Relaxed point defects in Zn4BeS5 (I-4m2)

Each is one defect in a periodic cell, named by the atoms that it adds and removes. Nearby atoms may have rearranged, and its site needn't be the most stable one. Unless it was free, the lattice is the bulk crystal's, which may come from another functional.

S in place of one Zn atom (Be9S46Zn35, charge +2), loosely relaxed in r2SCAN:
90
Lattice="11.1786 0 0 0 11.1786 0 5.5893 5.5893 13.3127" pbc="T T T"
Be 3.654 3.737 0.044
Be 7.523 3.734 0.045
Be 11.179 3.724 0.023
Be 3.633 7.432 0.043
Be 7.54 7.43 0.043
Be 11.178 7.45 0.027
Be 11.178 11.178 0.006
S 3.734 1.866 1.108
S 7.446 1.865 1.11
S 11.177 1.865 1.116
S 3.722 5.588 1.126
S 7.453 5.587 1.128
S 11.181 5.587 1.128
S 3.738 9.299 1.1
S 7.438 9.298 1.101
S 11.176 9.313 1.114
Zn 1.859 1.865 2.506
Zn 5.59 1.864 2.519
Zn 9.32 1.865 2.509
Zn 1.855 5.592 2.538
Zn 5.586 5.591 2.539
Zn 9.326 5.589 2.532
Zn 1.858 9.31 2.503
Zn 5.589 9.308 2.52
Zn 9.314 9.307 2.503
S 1.865 3.72 3.894
S 5.59 3.719 3.9
S 9.311 3.721 3.894
S 1.867 7.463 3.897
S 5.59 7.458 3.905
S 9.313 7.459 3.896
S 1.874 11.175 3.873
S 5.59 11.175 3.889
S 9.305 11.172 3.875
Zn 11.179 11.18 5.221
Zn 3.727 3.729 5.272
Zn 7.453 3.733 5.275
Zn 11.175 3.747 5.26
Zn 3.726 7.446 5.274
Zn 7.456 7.446 5.276
Zn 11.179 7.438 5.261
Zn 3.724 11.179 5.256
Zn 7.456 11.174 5.259
S 11.178 9.329 6.634
S 11.172 13.035 6.631
S 3.733 5.588 6.656
S 7.449 5.59 6.66
S 11.18 5.592 6.667
S 3.732 9.328 6.662
S 7.444 9.326 6.664
S 3.734 13.028 6.661
S 7.442 13.028 6.656
Zn 5.59 5.589 8.037
Zn 9.31 5.596 8.025
Zn 13.053 5.592 8.022
Zn 9.322 9.221 7.969
Zn 13.033 9.213 7.968
Zn 5.587 9.297 8.041
Zn 5.59 13.067 8.039
Zn 9.316 13.142 7.965
Zn 13.03 13.147 7.96
S 5.591 7.449 9.42
S 13.047 7.45 9.429
S 9.307 7.455 9.426
S 5.591 11.183 9.41
S 9.304 11.189 9.389
S 13.04 11.189 9.401
S 5.592 14.907 9.425
S 9.305 14.91 9.422
S 13.05 14.909 9.425
S 11.183 11.192 10.712
Zn 11.176 14.968 10.747
Zn 7.436 7.437 10.806
Zn 11.175 7.399 10.761
Zn 14.922 7.441 10.804
Zn 7.438 14.922 10.806
Zn 14.921 14.926 10.804
Zn 7.385 11.177 10.868
Zn 14.98 11.178 10.87
S 7.452 5.589 12.2
S 11.181 5.585 12.197
S 14.905 5.593 12.199
S 11.185 9.243 12.244
S 7.447 9.305 12.197
S 14.912 9.306 12.198
S 7.438 13.049 12.195
S 11.183 13.087 12.204
S 14.917 13.052 12.194
Be 9.303 5.586 13.303
Be 13.055 16.763 13.307

S in place of one Be atom (Be8S46Zn36, charge +2), relaxed in r2SCAN:
90
Lattice="11.1786 0 0 0 11.1786 0 5.5893 5.5893 13.3127" pbc="T T T"
Be 7.438 3.743 0.001
Be 3.744 7.435 0.001
Be 7.439 7.438 0.002
S 0.016 11.168 0.007
Be 3.829 11.179 0.08
Be 7.355 11.181 0.072
S 3.731 1.864 1.121
S 7.441 1.865 1.12
S 3.733 5.587 1.114
S 7.45 5.59 1.115
S 11.18 5.591 1.129
S 3.737 9.316 1.119
S 7.444 9.318 1.119
S 11.178 2.046 1.242
S 11.187 9.145 1.233
Zn 5.586 1.873 2.547
Zn 1.888 5.59 2.508
Zn 5.591 5.588 2.515
Zn 9.296 5.588 2.508
Zn 5.591 9.307 2.548
Zn 1.958 1.881 2.598
Zn 9.213 1.879 2.595
Zn 1.97 9.301 2.601
Zn 9.217 9.301 2.591
S 5.59 3.736 3.899
S 9.314 3.749 3.907
S 1.867 3.752 3.908
S 1.866 7.43 3.908
S 5.592 7.444 3.897
S 9.317 7.431 3.904
S 1.863 11.178 3.904
S 5.589 11.178 3.898
S 9.317 11.178 3.902
Zn 3.739 3.732 5.288
Zn 7.444 3.731 5.288
Zn 11.178 3.73 5.286
Zn 3.74 7.447 5.284
Zn 7.447 7.447 5.285
Zn 11.178 7.448 5.285
Zn 3.739 11.18 5.294
Zn 7.442 11.181 5.295
Zn 11.178 11.181 5.297
S 3.723 5.591 6.661
S 7.457 5.59 6.662
S 11.178 5.59 6.658
S 3.722 9.313 6.653
S 7.459 9.312 6.655
S 11.179 9.314 6.65
S 3.724 13.044 6.656
S 7.458 13.046 6.657
S 11.178 13.045 6.653
Zn 5.589 5.586 8.011
Zn 9.32 5.592 8.03
Zn 13.039 5.591 8.027
Zn 5.588 9.332 8.009
Zn 9.323 9.323 8.028
Zn 13.038 9.327 8.025
Zn 5.59 13.025 8.014
Zn 9.322 13.032 8.03
Zn 13.038 13.032 8.026
S 5.589 7.453 9.399
S 9.335 7.452 9.413
S 13.021 7.455 9.408
S 5.591 11.178 9.414
S 9.328 11.178 9.415
S 13.035 11.179 9.415
S 5.589 14.903 9.404
S 9.336 14.906 9.412
S 13.017 14.904 9.408
Zn 7.458 7.563 10.712
Zn 14.895 7.561 10.715
Zn 7.461 14.789 10.711
Zn 14.892 14.805 10.714
Zn 11.182 7.473 10.806
Zn 7.464 11.179 10.762
Zn 11.182 11.178 10.799
Zn 14.897 11.184 10.766
Zn 11.18 14.88 10.808
S 7.577 5.585 12.089
S 14.755 5.592 12.072
S 11.177 5.588 12.188
S 7.452 9.328 12.191
S 11.18 9.319 12.199
S 14.904 9.329 12.192
S 7.455 13.028 12.194
S 11.181 13.036 12.201
S 14.905 13.035 12.193
Be 5.589 9.421 13.244
Be 5.591 12.937 13.241
Be 9.331 9.33 13.31

S in place of one Be atom (Be8S46Zn36, charge -2), loosely relaxed in r2SCAN:
90
Lattice="11.1786 0 0 0 11.1786 0 5.5893 5.5893 13.3127" pbc="T T T"
Be 3.72 3.706 0.024
Be 7.456 3.719 0.016
Be 3.721 7.474 0.023
Be 7.455 7.461 0.016
Be 7.57 11.181 0.02
Be 11.159 3.749 0.088
Be 11.159 7.432 0.087
Be 4.068 11.181 0.226
S 3.707 5.59 1.144
S 7.433 5.59 1.144
S 3.774 1.898 1.224
S 7.474 1.893 1.167
S 11.168 2.041 1.19
S 11.147 5.589 1.154
S 11.169 9.138 1.192
S 3.775 9.284 1.223
S 7.471 9.289 1.166
Zn 1.807 1.898 2.496
Zn 9.37 1.917 2.519
Zn 1.83 5.594 2.534
Zn 5.572 5.588 2.535
Zn 1.809 9.275 2.497
Zn 9.367 9.266 2.516
Zn 5.637 1.9 2.572
Zn 9.296 5.597 2.551
Zn 5.638 9.28 2.572
S 1.838 11.175 3.849
S 1.855 3.747 3.935
S 1.857 7.436 3.941
S 5.586 11.178 3.908
S 9.301 11.179 3.866
S 5.58 3.754 3.957
S 9.274 3.753 3.958
S 5.581 7.426 3.954
S 9.271 7.435 3.966
Zn 3.677 11.18 5.218
Zn 11.164 11.18 5.219
Zn 3.697 3.736 5.308
Zn 7.435 3.747 5.339
Zn 11.159 3.741 5.289
Zn 3.702 7.445 5.304
Zn 7.43 7.434 5.341
Zn 11.16 7.438 5.288
Zn 7.465 11.179 5.251
S 3.673 9.346 6.629
S 11.159 9.337 6.624
S 3.671 13.012 6.633
S 7.42 13.018 6.649
S 11.153 13.022 6.627
S 3.679 5.591 6.682
S 7.4 5.59 6.724
S 11.134 5.59 6.688
S 7.422 9.342 6.65
Zn 9.304 9.33 8.006
Zn 12.998 9.316 8.03
Zn 5.536 9.359 7.993
Zn 5.535 12.992 7.996
Zn 9.298 13.027 8.01
Zn 12.992 13.041 8.032
Zn 5.522 5.585 8.088
Zn 9.278 5.59 8.099
Zn 12.994 5.589 8.071
S 5.47 7.518 9.336
S 5.468 14.833 9.339
S 9.243 7.514 9.376
S 12.951 7.473 9.409
S 5.58 11.176 9.43
S 9.302 11.177 9.414
S 13.015 11.178 9.414
S 9.241 14.845 9.379
S 12.949 14.885 9.412
Zn 11.084 7.435 10.82
Zn 14.825 7.428 10.813
Zn 7.272 7.453 10.82
Zn 7.454 11.174 10.83
Zn 11.155 11.175 10.813
Zn 14.883 11.175 10.813
Zn 7.269 14.907 10.823
Zn 11.081 14.934 10.823
Zn 14.822 14.93 10.815
S 8.608 5.593 11.885
S 6.501 5.591 12.083
S 14.801 5.59 12.131
S 7.444 9.307 12.218
S 11.16 9.311 12.211
S 14.876 9.322 12.196
S 7.443 13.046 12.217
S 11.16 13.047 12.207
S 14.876 13.032 12.196
S 11.386 5.595 12.253

S in place of one Be atom (Be8S46Zn36, charge +1, atomic moments summing to 0.7 μB), relaxed in r2SCAN:
90
Lattice="11.1786 0 0 0 11.1786 0 5.5893 5.5893 13.3127" pbc="T T T"
Be 7.376 0.013 -0.001
Be 3.74 3.726 0
Be 3.754 7.427 0.001
Be 3.841 11.166 0.089
S 0.38 11.008 0.174
S 3.72 1.861 1.133
S 7.429 1.878 1.115
S 3.731 5.581 1.12
S 7.449 5.595 1.119
S 11.18 5.63 1.133
S 3.765 9.293 1.137
S 7.452 9.314 1.108
S 11.173 2.22 1.248
S 11.273 9.035 1.197
Zn 5.589 1.876 2.533
Zn 9.268 1.932 2.521
Zn 1.881 5.587 2.516
Zn 5.592 5.585 2.516
Zn 9.301 5.596 2.51
Zn 9.26 9.329 2.53
Zn 1.878 1.941 2.555
Zn 1.995 9.265 2.615
Zn 5.625 9.304 2.551
S 5.583 3.735 3.907
S 1.883 3.774 3.946
S 9.29 3.77 3.924
S 1.887 7.414 3.942
S 5.595 7.439 3.907
S 9.323 7.465 3.884
S 1.856 11.192 3.858
S 5.592 11.18 3.897
S 9.328 11.206 3.853
Zn 3.742 3.745 5.312
Zn 7.435 3.734 5.297
Zn 11.168 3.741 5.276
Zn 3.754 7.445 5.311
Zn 11.174 7.449 5.28
Zn 7.459 7.454 5.277
Zn 3.719 11.187 5.264
Zn 7.464 11.181 5.268
Zn 11.178 11.176 5.256
S 3.726 9.328 6.649
S 11.163 9.32 6.638
S 11.165 13.038 6.626
S 3.73 5.597 6.692
S 7.445 5.601 6.667
S 11.161 5.597 6.663
S 7.452 9.318 6.654
S 3.724 13.037 6.651
S 7.443 13.038 6.655
Zn 5.594 5.591 8.046
Zn 9.305 5.591 8.035
Zn 13.024 5.598 8.039
Zn 5.582 9.318 8.028
Zn 9.314 9.31 8.032
Zn 13.029 9.331 8.006
Zn 5.577 13.03 8.027
Zn 9.317 13.027 8.011
Zn 13.023 13.032 8.001
S 5.554 7.45 9.435
S 9.294 7.442 9.437
S 12.996 7.477 9.39
S 5.592 11.175 9.413
S 9.332 11.175 9.401
S 13.026 11.184 9.395
S 5.563 14.901 9.425
S 9.325 14.894 9.403
S 12.998 14.889 9.381
Zn 7.413 7.567 10.748
Zn 7.449 14.744 10.694
Zn 11.171 7.467 10.806
Zn 14.843 7.508 10.787
Zn 7.471 11.149 10.754
Zn 11.184 11.176 10.795
Zn 14.885 11.184 10.759
Zn 11.178 14.883 10.802
Zn 14.847 14.887 10.767
S 14.625 5.601 12.051
S 7.607 5.505 12.157
S 11.143 5.585 12.183
S 7.454 9.331 12.201
S 11.174 9.32 12.193
S 14.888 9.353 12.182
S 7.476 12.996 12.175
S 11.187 13.033 12.194
S 14.903 13.037 12.17
Be 5.594 12.919 13.223
Be 13.033 9.329 13.31
Be 16.746 9.439 13.294
Be 13.046 13.03 13.311

S in place of one Be atom (Be8S46Zn36, charge -1, atomic moments summing to 0.7 μB), loosely relaxed in r2SCAN:
90
Lattice="11.1786 0 0 0 11.1786 0 5.5893 5.5893 13.3127" pbc="T T T"
Be 7.355 0.013 0.028
Be 3.723 3.724 0.017
Be 7.439 3.731 0.025
Be 11.16 7.416 0.048
Be 3.729 7.456 0.006
Be 7.45 7.462 0.015
Be 11.147 3.778 0.099
Be 3.857 11.194 0.071
S 3.723 5.595 1.14
S 7.44 5.601 1.143
S 3.733 9.311 1.145
S 7.412 9.307 1.15
S 3.72 1.877 1.159
S 7.411 1.889 1.157
S 11.142 2.118 1.242
S 11.171 5.618 1.156
S 11.167 9.102 1.231
Zn 1.803 1.931 2.51
Zn 9.309 1.935 2.515
Zn 1.856 5.601 2.542
Zn 5.581 5.59 2.539
Zn 9.306 5.606 2.544
Zn 1.851 9.306 2.521
Zn 9.294 9.322 2.512
Zn 5.572 1.893 2.555
Zn 5.577 9.298 2.556
S 5.577 3.746 3.944
S 1.886 3.765 3.95
S 5.577 7.441 3.938
S 1.881 7.456 3.934
S 9.289 7.466 3.936
S 1.868 11.197 3.86
S 5.58 11.182 3.907
S 9.292 11.202 3.871
S 9.273 3.772 3.959
Zn 11.174 11.181 5.206
Zn 7.433 3.747 5.33
Zn 11.171 3.744 5.271
Zn 3.723 3.751 5.328
Zn 3.721 7.45 5.32
Zn 7.441 7.45 5.313
Zn 11.175 7.456 5.272
Zn 3.705 11.172 5.263
Zn 7.454 11.172 5.268
S 11.183 9.344 6.619
S 3.72 13.025 6.648
S 11.187 13.023 6.605
S 3.736 5.605 6.71
S 7.436 5.604 6.707
S 11.182 5.601 6.657
S 3.736 9.327 6.675
S 7.433 9.324 6.675
S 7.439 13.025 6.656
Zn 9.33 5.581 8.04
Zn 9.333 9.344 7.995
Zn 13.028 9.331 8.018
Zn 5.572 13.011 8.028
Zn 9.341 12.993 7.977
Zn 13.024 13.034 8.01
Zn 5.588 5.588 8.099
Zn 13.027 5.595 8.058
Zn 5.584 9.297 8.082
S 9.378 14.842 9.332
S 9.367 7.487 9.356
S 13.027 7.484 9.392
S 5.588 11.173 9.442
S 9.316 11.175 9.413
S 13.03 11.185 9.41
S 5.578 14.862 9.401
S 13.023 14.879 9.383
S 5.582 7.442 9.49
Zn 7.493 14.763 10.696
Zn 7.52 7.532 10.762
Zn 11.191 7.466 10.802
Zn 7.462 11.161 10.817
Zn 11.177 11.178 10.804
Zn 14.886 11.178 10.814
Zn 11.187 14.903 10.795
Zn 14.886 14.917 10.818
Zn 14.852 7.451 10.862
S 7.982 5.544 11.911
S 14.559 5.582 12.117
S 11.174 5.597 12.192
S 7.457 9.315 12.222
S 11.168 9.322 12.203
S 14.876 9.338 12.218
S 7.461 13.022 12.206
S 11.176 13.044 12.196
S 14.89 13.039 12.199
S 5.958 5.275 12.485

Zn in place of one S atom (Be9S44Zn37, charge +4), loosely relaxed in r2SCAN:
90
Lattice="11.1786 0 0 0 11.1786 0 5.5893 5.5893 13.3127" pbc="T T T"
Be 3.747 3.727 0.001
Be 3.747 11.177 0.002
S 3.756 1.863 1.115
S 7.425 1.864 1.106
S 11.228 1.862 1.084
S 3.753 5.595 1.102
S 7.443 5.589 1.109
S 11.216 5.592 1.113
S 3.754 9.308 1.101
S 7.441 9.317 1.11
S 11.222 9.313 1.118
Zn 9.339 1.855 2.271
Zn 9.322 5.792 2.341
Zn 9.322 9.117 2.341
Zn 1.891 1.857 2.448
Zn 5.585 1.867 2.508
Zn 1.921 5.626 2.473
Zn 5.585 5.619 2.501
Zn 1.928 9.272 2.481
Zn 5.584 9.287 2.5
S 1.929 3.712 3.854
S 5.559 3.735 3.882
S 9.303 3.741 3.899
S 1.868 7.446 3.913
S 5.595 7.453 3.898
S 9.336 7.455 3.931
S 1.929 11.188 3.858
S 5.561 11.173 3.878
S 9.298 11.167 3.911
Zn 11.275 4.256 4.952
Zn 11.273 10.647 4.956
Zn 9.111 13.049 5.098
Zn 3.736 3.778 5.31
Zn 7.269 3.944 5.314
Zn 3.746 7.452 5.276
Zn 7.424 7.451 5.264
Zn 11.219 7.451 5.321
Zn 7.263 10.973 5.318
Zn 3.74 11.126 5.306
S 3.708 13.038 6.641
S 3.752 5.606 6.669
S 11.184 5.579 6.72
S 7.448 5.652 6.719
S 3.757 9.301 6.666
S 7.446 9.256 6.711
S 11.186 9.32 6.724
S 7.508 13.046 6.657
Zn 5.568 5.622 8.092
Zn 9.294 5.623 8.081
Zn 13.108 5.619 8.057
Zn 5.571 9.28 8.086
Zn 9.289 9.282 8.073
Zn 13.115 9.285 8.053
Zn 5.418 13.04 8.186
Zn 13.449 13.044 8.384
Zn 8.898 13.037 8.493
S 9.339 7.454 9.445
S 13.052 7.452 9.429
S 13.048 11.136 9.446
S 5.61 11.164 9.432
S 5.613 14.915 9.437
S 5.594 7.453 9.462
S 9.342 11.118 9.468
S 13.047 14.949 9.452
S 9.34 14.959 9.465
Zn 7.467 7.456 10.815
Zn 11.202 7.451 10.816
Zn 14.908 7.453 10.818
Zn 7.449 11.15 10.86
Zn 11.209 11.179 10.865
Zn 14.93 11.15 10.853
Zn 7.454 14.933 10.865
Zn 11.205 14.904 10.863
Zn 14.93 14.933 10.856
S 7.471 5.604 12.212
S 11.194 5.594 12.202
S 14.919 5.603 12.222
S 7.47 9.304 12.213
S 11.194 9.308 12.201
S 14.919 9.303 12.221
S 7.474 13.04 12.188
S 11.195 13.043 12.198
S 14.919 13.041 12.196
Be 5.613 5.58 13.29
Be 13.045 5.587 13.293
Be 5.612 9.324 13.29
Be 13.046 9.319 13.293
Be 5.623 13.043 13.284
Be 9.334 13.041 13.309
Be 13.042 13.041 13.292

Zn in place of one S atom (Be9S44Zn37, charge -2), loosely relaxed in r2SCAN:
90
Lattice="11.1786 0 0 0 11.1786 0 5.5893 5.5893 13.3127" pbc="T T T"
Be 7.442 0.009 -0.001
Be 11.141 0.016 0.02
Be 7.438 3.705 0.001
Be 11.148 3.704 0.025
S 7.383 5.628 1.039
S 7.456 1.85 1.126
S 3.736 1.861 1.109
S 11.145 1.864 1.148
S 3.735 5.608 1.063
S 11.149 5.62 1.085
S 3.749 9.305 1.074
S 7.457 9.333 1.12
S 11.152 9.327 1.118
Zn 1.871 5.643 2.44
Zn 9.238 5.729 2.401
Zn 1.877 9.292 2.45
Zn 1.861 1.872 2.504
Zn 5.593 1.867 2.524
Zn 5.571 5.579 2.512
Zn 5.593 9.334 2.511
Zn 9.3 1.85 2.591
Zn 9.309 9.435 2.577
S 9.134 3.874 3.694
S 1.884 3.795 3.773
S 2.038 11.139 3.771
S 5.561 3.729 3.909
S 1.846 7.466 3.865
S 5.571 7.455 3.888
S 9.292 7.506 3.873
S 5.693 11.181 3.904
S 9.477 11.226 3.997
Zn 11.056 3.741 4.959
Zn 3.668 3.674 5.278
Zn 7.47 3.686 5.311
Zn 3.697 7.452 5.27
Zn 7.447 7.471 5.277
Zn 11.156 7.458 5.271
Zn 3.817 11.228 5.276
Zn 7.581 11.253 5.305
Zn 11.797 11.355 5.581
Zn 10.811 13.296 6.468
S 3.71 5.579 6.633
S 7.428 5.602 6.645
S 11.156 5.581 6.575
S 3.714 9.316 6.648
S 7.447 9.335 6.659
S 11.172 9.279 6.655
S 3.653 13.033 6.684
S 7.518 13.059 6.74
Zn 12.525 12.461 7.817
Zn 12.984 5.43 7.988
Zn 5.565 5.587 8.029
Zn 9.331 5.564 7.986
Zn 13.013 9.182 8.04
Zn 5.574 9.336 8.028
Zn 9.324 9.348 8.037
Zn 5.567 13.063 7.955
Zn 9.611 13.119 8.388
S 12.968 14.728 9.31
S 13.037 7.309 9.404
S 5.582 7.463 9.412
S 9.298 7.453 9.395
S 5.567 11.199 9.41
S 5.54 14.908 9.413
S 13.036 10.982 9.515
S 9.25 11.121 9.537
S 9.212 15.055 9.574
Zn 11.197 14.94 10.743
Zn 14.785 14.893 10.701
Zn 11.166 7.428 10.766
Zn 14.89 7.429 10.793
Zn 7.449 7.454 10.795
Zn 11.157 11.132 10.829
Zn 7.382 11.161 10.841
Zn 14.914 11.165 10.81
Zn 7.34 14.952 10.855
S 11.166 13.062 12.141
S 7.407 5.628 12.241
S 11.185 5.591 12.194
S 14.883 5.562 12.173
S 7.415 9.296 12.228
S 11.169 9.265 12.207
S 14.899 9.291 12.206
S 7.414 13.055 12.198
S 14.876 13.054 12.165
Be 9.317 5.594 13.3
Be 9.311 9.298 13.308
Be 9.329 13.054 13.26
Be 13.005 13.073 13.269
Be 16.729 13.068 13.294

Zn in place of one S atom (Be9S44Zn37, charge -4), loosely relaxed in r2SCAN:
90
Lattice="11.1786 0 0 0 11.1786 0 5.5893 5.5893 13.3127" pbc="T T T"
Be 3.733 0.014 0
Be 7.44 0.019 0.013
Be 11.165 0.021 0.044
Be 7.441 3.702 0.01
Be 11.165 3.699 0.039
S 7.404 5.617 1.049
S 3.726 1.865 1.127
S 7.45 1.862 1.137
S 3.748 5.608 1.064
S 11.166 5.607 1.085
S 3.745 9.294 1.061
S 7.402 9.288 1.054
S 11.159 9.298 1.092
S 11.167 1.862 1.166
Zn 1.874 5.629 2.447
Zn 9.252 5.604 2.442
Zn 1.873 9.305 2.447
Zn 5.589 1.859 2.542
Zn 5.587 5.57 2.509
Zn 5.581 9.324 2.506
Zn 9.251 9.318 2.457
Zn 1.857 1.865 2.57
Zn 9.301 1.87 2.617
S 1.96 3.81 3.789
S 9.337 3.825 3.798
S 9.283 7.457 3.848
S 1.913 11.112 3.804
S 9.317 11.099 3.821
S 5.646 3.733 3.899
S 5.575 7.448 3.883
S 1.865 7.465 3.859
S 5.602 11.157 3.893
Zn 11.151 7.486 5.232
Zn 7.592 3.617 5.304
Zn 3.755 3.659 5.274
Zn 3.703 7.447 5.285
Zn 7.461 7.435 5.281
Zn 3.708 11.241 5.274
Zn 7.53 11.229 5.28
Zn 11.607 3.637 5.626
Zn 11.488 11.361 5.605
Zn 10.018 13.146 6.035
S 3.728 5.579 6.649
S 3.706 9.319 6.646
S 7.471 5.565 6.651
S 11.204 5.734 6.68
S 11.173 9.246 6.673
S 7.448 9.3 6.657
S 3.592 13.039 6.668
S 7.315 13 6.707
Zn 12.206 13.076 7.245
Zn 5.598 5.546 8.024
Zn 9.358 5.52 8.028
Zn 5.572 9.327 8.024
Zn 9.333 9.335 8.036
Zn 5.442 13.02 7.972
Zn 13.029 5.546 8.083
Zn 13.004 9.368 8.074
Zn 10.024 13.012 8.364
S 5.596 7.438 9.415
S 9.294 7.431 9.422
S 13.063 7.459 9.443
S 5.556 11.158 9.44
S 13.06 11.195 9.426
S 5.559 14.894 9.439
S 13.062 14.885 9.423
S 9.262 11.081 9.544
S 9.266 14.969 9.547
Zn 11.175 7.45 10.777
Zn 14.909 7.449 10.811
Zn 7.455 7.452 10.81
Zn 11.228 11.128 10.753
Zn 14.847 11.135 10.786
Zn 7.396 11.159 10.821
Zn 7.402 14.929 10.822
Zn 14.847 14.939 10.789
Zn 11.229 14.963 10.753
S 11.161 13.046 12.12
S 7.426 5.61 12.24
S 11.182 5.615 12.211
S 14.908 5.607 12.234
S 7.425 9.295 12.236
S 11.184 9.288 12.206
S 14.909 9.292 12.232
S 7.43 13.042 12.189
S 14.892 13.036 12.175
Be 9.34 13.041 13.245
Be 12.998 13.043 13.233
Be 9.324 9.301 13.308
Be 16.74 13.039 13.286

Zn in place of one S atom (Be9S44Zn37, charge +3, atomic moments summing to 0.5 μB), relaxed in r2SCAN:
90
Lattice="11.1786 0 0 0 11.1786 0 5.5893 5.5893 13.3127" pbc="T T T"
Be 3.728 7.452 0.006
Be 7.463 7.451 0
S 3.733 1.863 1.106
S 7.416 1.864 1.097
S 11.193 1.864 1.1
S 3.738 5.59 1.106
S 7.451 5.583 1.12
S 11.199 5.585 1.121
S 3.738 9.314 1.106
S 7.449 9.321 1.119
S 11.201 9.32 1.121
Zn 9.3 1.867 2.352
Zn 9.323 5.699 2.424
Zn 9.322 9.202 2.421
Zn 1.872 1.858 2.456
Zn 5.57 1.866 2.499
Zn 1.899 5.62 2.488
Zn 5.582 5.609 2.498
Zn 1.899 9.283 2.489
Zn 5.582 9.292 2.499
S 1.903 3.714 3.86
S 5.553 3.732 3.873
S 9.272 3.698 3.896
S 1.871 7.451 3.906
S 5.59 7.45 3.891
S 9.324 7.452 3.925
S 1.902 11.187 3.864
S 5.555 11.174 3.869
S 9.272 11.209 3.894
Zn 11.239 4.068 5.055
Zn 11.236 10.834 5.056
Zn 3.73 3.777 5.289
Zn 7.327 3.859 5.268
Zn 7.426 7.45 5.269
Zn 11.208 7.446 5.286
Zn 3.742 7.455 5.271
Zn 3.735 11.129 5.286
Zn 7.327 11.051 5.266
Zn 9.673 13.044 5.481
S 3.726 13.04 6.629
S 7.508 13.042 6.598
S 3.741 5.605 6.66
S 7.44 5.617 6.682
S 11.183 5.581 6.698
S 3.738 9.306 6.661
S 7.442 9.29 6.677
S 11.182 9.318 6.696
Zn 13.093 5.61 8.046
Zn 9.287 9.29 8.049
Zn 13.09 9.294 8.048
Zn 5.574 5.609 8.067
Zn 9.289 5.616 8.051
Zn 5.576 9.294 8.059
Zn 5.515 13.039 8.109
Zn 8.973 13.042 8.379
Zn 13.447 13.041 8.351
S 5.592 7.454 9.438
S 9.32 7.453 9.427
S 13.042 7.451 9.425
S 13.04 11.144 9.448
S 5.61 11.173 9.421
S 5.611 14.906 9.425
S 13.039 14.94 9.447
S 9.336 11.134 9.452
S 9.338 14.949 9.452
Zn 7.454 7.454 10.81
Zn 11.184 7.453 10.809
Zn 14.907 7.454 10.807
Zn 14.932 11.157 10.84
Zn 14.93 14.926 10.842
Zn 7.447 11.158 10.85
Zn 11.195 11.188 10.864
Zn 7.45 14.921 10.852
Zn 11.196 14.901 10.865
S 7.457 5.599 12.206
S 11.183 5.597 12.201
S 14.91 5.6 12.209
S 7.456 9.305 12.207
S 11.182 9.31 12.197
S 14.909 9.306 12.208
S 7.46 13.039 12.197
S 11.19 13.044 12.216
S 14.914 13.041 12.197
Be 5.597 5.587 13.3
Be 9.32 5.587 13.311
Be 13.041 5.586 13.3
Be 5.595 9.319 13.299
Be 9.321 9.316 13.309
Be 13.04 9.319 13.298
Be 5.603 13.041 13.305

Zn in place of one S atom (Be9S44Zn37, charge -1, atomic moments summing to 0.6 μB), relaxed in r2SCAN:
90
Lattice="11.1786 0 0 0 11.1786 0 5.5893 5.5893 13.3127" pbc="T T T"
Be 11.165 0.028 0.025
Be 11.167 3.695 0.023
Be 11.165 7.452 0.003
S 3.757 1.868 1.074
S 7.393 1.864 1.074
S 3.72 5.596 1.095
S 7.424 5.598 1.09
S 11.161 5.588 1.109
S 3.727 9.306 1.089
S 7.429 9.308 1.093
S 11.167 9.315 1.112
S 11.17 1.862 1.16
Zn 1.931 1.862 2.466
Zn 5.574 1.863 2.524
Zn 9.226 1.861 2.458
Zn 1.853 5.624 2.492
Zn 5.573 5.584 2.506
Zn 9.287 5.631 2.483
Zn 1.863 9.276 2.486
Zn 5.577 9.326 2.507
Zn 9.293 9.284 2.49
S 1.916 3.743 3.806
S 9.2 3.747 3.795
S 1.945 11.155 3.798
S 9.23 11.163 3.804
S 5.563 3.729 3.898
S 1.835 7.454 3.907
S 5.575 7.455 3.884
S 9.314 7.454 3.905
S 5.584 11.178 3.899
Zn 11.134 3.17 4.904
Zn 11.187 11.705 4.915
Zn 3.698 3.703 5.298
Zn 7.427 3.714 5.3
Zn 3.71 7.449 5.272
Zn 7.442 7.453 5.273
Zn 3.719 11.194 5.298
Zn 7.449 11.201 5.295
Zn 11.163 7.454 5.362
S 11.157 5.403 6.544
S 11.171 9.508 6.547
S 3.707 5.584 6.654
S 7.438 5.592 6.657
S 3.712 9.315 6.654
S 7.44 9.321 6.653
S 3.72 13.035 6.69
S 7.434 13.046 6.686
Zn 11.17 13.036 6.915
Zn 12.958 5.539 7.982
Zn 5.572 5.586 8.036
Zn 9.363 5.565 7.985
Zn 5.575 9.321 8.034
Zn 12.971 9.347 7.985
Zn 9.364 9.368 7.981
Zn 5.578 13.044 8.041
Zn 13.073 13.003 8.22
Zn 9.26 13.084 8.213
S 13.009 7.44 9.355
S 5.578 7.454 9.416
S 9.318 7.469 9.353
S 5.579 11.175 9.432
S 5.581 14.909 9.433
S 9.257 11.137 9.489
S 13.089 11.096 9.517
S 13.085 14.948 9.494
S 9.243 14.988 9.511
Zn 11.163 7.449 10.756
Zn 14.863 7.445 10.761
Zn 7.468 7.454 10.763
Zn 7.415 11.152 10.837
Zn 11.164 11.176 10.782
Zn 11.17 14.909 10.775
Zn 14.928 14.929 10.846
Zn 14.937 11.142 10.857
Zn 7.4 14.938 10.859
S 7.427 5.627 12.222
S 11.167 5.594 12.173
S 14.901 5.618 12.217
S 7.429 9.287 12.212
S 11.164 9.306 12.17
S 14.906 9.273 12.22
S 7.43 13.04 12.204
S 11.166 13.045 12.166
S 14.9 13.038 12.203
Be 9.316 5.591 13.293
Be 13.013 5.59 13.293
Be 9.315 9.316 13.289
Be 13.013 9.314 13.29
Be 9.316 13.041 13.288
Be 13.012 13.042 13.289
